Relaxed crystal structures

Sr2I3Br (P21), relaxed in r2SCAN+rVV10:
{"group": "P2_1", "cell": {"a": 7.623, "b": 7.617, "c": 8.089, "beta": 91.05}, "sites": [["Sr", "2a", 0.2901, 0.25, 0.0491], ["Sr", "2a", 0.7171, 0.2687, 0.5411], ["I", "2a", 0.1052, 0.1695, 0.402], ["I", "2a", 0.9026, 0.1621, 0.895], ["I", "2a", 0.578, 0.9918, 0.2568], ["Br", "2a", 0.4468, 0.9949, 0.755]]}

SrCaIBr3 (P21), relaxed in r2SCAN+rVV10:
{"group": "P2_1", "cell": {"a": 7.284, "b": 7.204, "c": 7.536, "beta": 92.29}, "sites": [["Sr", "2a", 0.2718, 0.25, 0.0279], ["Ca", "2a", 0.7038, 0.2418, 0.5524], ["I", "2a", 0.0791, 0.1387, 0.395], ["Br", "2a", 0.8864, 0.1489, 0.891], ["Br", "2a", 0.5509, 0.985, 0.2619], ["Br", "2a", 0.4388, 0.9793, 0.7467]]}

SrCaIBr3 (P21), relaxed in r2SCAN:
{"group": "P2_1", "cell": {"a": 7.36, "b": 7.296, "c": 7.578, "beta": 92.34}, "sites": [["Sr", "2a", 0.2711, 0.25, 0.0273], ["Ca", "2a", 0.7049, 0.2407, 0.5514], ["I", "2a", 0.0734, 0.1276, 0.3893], ["Br", "2a", 0.892, 0.1385, 0.8844], ["Br", "2a", 0.5464, 0.9833, 0.2599], ["Br", "2a", 0.4414, 0.9785, 0.7449]]}

SrCaICl3 (P21), relaxed in r2SCAN+rVV10:
{"group": "P2_1", "cell": {"a": 7.143, "b": 6.823, "c": 7.134, "beta": 94.7}, "sites": [["Sr", "2a", 0.2648, 0.25, 0.0043], ["Ca", "2a", 0.6925, 0.2312, 0.5532], ["I", "2a", 0.0857, 0.1557, 0.4006], ["Cl", "2a", 0.8774, 0.1533, 0.8971], ["Cl", "2a", 0.5385, 0.9829, 0.2601], ["Cl", "2a", 0.451, 0.9725, 0.7484]]}

Sr2CaICl5 (Pca21), relaxed in r2SCAN+rVV10:
{"group": "Pca2_1", "cell": {"a": 21.415, "b": 7.078, "c": 6.87}, "sites": [["Ca", "4a", 0.0189, 0.314, 0.231], ["I", "4a", 0.9654, 0.9136, 0.1435], ["Sr", "4a", 0.174, 0.7731, 0.247], ["Sr", "4a", 0.1607, 0.3092, 0.7503], ["Cl", "4a", 0.1326, 0.1492, 0.1449], ["Cl", "4a", 0.2102, 0.9534, 0.621], ["Cl", "4a", 0.0817, 0.5751, 0.9738], ["Cl", "4a", 0.0803, 0.564, 0.4803], ["Cl", "4a", 0.2507, 0.5053, 0.9903]]}

NaSr2IO6 (R-3), relaxed in r2SCAN+rVV10:
{"group": "R-3", "cell": {"a": 5.785, "c": 13.748}, "sites": [["Na", "3a", 0, 0, 0], ["Sr", "6c", 0, 0, 0.2512], ["I", "3b", 0, 0, 0.5], ["O", "18f", 0.0356, 0.4559, 0.2451]]}

KSr2IO6 (R-3), relaxed in r2SCAN+rVV10:
{"group": "R-3", "cell": {"a": 6.116, "c": 14.023}, "sites": [["K", "3a", 0, 0, 0], ["Sr", "6c", 0, 0, 0.2613], ["I", "3b", 0, 0, 0.5], ["O", "18f", 0.0344, 0.2655, 0.5781]]}

SrPbO3 (R3c), relaxed in r2SCAN+rVV10:
{"group": "R3c", "cell": {"a": 5.967, "c": 14.337}, "sites": [["Pb", "6a", 0, 0, 0.005], ["Sr", "6a", 0, 0, 0.2654], ["O", "18b", 0.0862, 0.3462, 0.0791]]}

Sr4OI3Br3 (P63mc), relaxed in r2SCAN:
{"group": "P6_3mc", "cell": {"a": 10.104, "c": 8.104}, "sites": [["Sr", "2b", "1/3", "2/3", 0.41], ["Sr", "6c", 0.1992, 0.8008, 0.0338], ["O", "2b", "1/3", "2/3", 0.1179], ["Br", "6c", 0.137, 0.863, 0.4016], ["I", "6c", 0.5345, 0.4655, 0.2222]]}

SrCaIBr3 (Pc), relaxed in r2SCAN+rVV10:
{"group": "Pc", "cell": {"a": 7.261, "b": 7.542, "c": 7.271, "beta": 94.61}, "sites": [["Ca", "2a", 0.3, 0.7844, 0.245], ["I", "2a", 0.1206, 0.1436, 0.1367], ["Sr", "2a", 0.7332, 0.2961, 0.2599], ["Br", "2a", 0.9356, 0.6366, 0.147], ["Br", "2a", 0.5739, 0.0094, 0.9809], ["Br", "2a", 0.4495, 0.5121, 0.9874]]}

SrCaIBr3 (Pc), relaxed in r2SCAN+rVV10:
{"group": "Pc", "cell": {"a": 7.329, "b": 7.415, "c": 7.427, "beta": 94.91}, "sites": [["Ca", "2a", 0.3, 0.7503, 0.245], ["I", "2a", 0.167, 0.1309, 0.1159], ["Sr", "2a", 0.7532, 0.2869, 0.2092], ["Br", "2a", 0.9624, 0.6174, 0.077], ["Br", "2a", 0.6452, 0.0813, 0.8575], ["Br", "2a", 0.4734, 0.5467, 0.9645]]}

SrCaIBr3 (P21/c), relaxed in r2SCAN+rVV10:
{"group": "P2_1/c", "cell": {"a": 7.561, "b": 7.223, "c": 14.381, "beta": 92.2}, "sites": [["Sr", "4e", 0.0299, 0.2754, 0.8869], ["Ca", "4e", 0.5539, 0.27, 0.6009], ["I", "4e", 0.3992, 0.1638, 0.7925], ["Br", "4e", 0.8928, 0.1738, 0.6922], ["Br", "4e", 0.2416, 0.0051, 0.0283], ["Br", "4e", 0.7259, 0.5003, 0.9702]]}
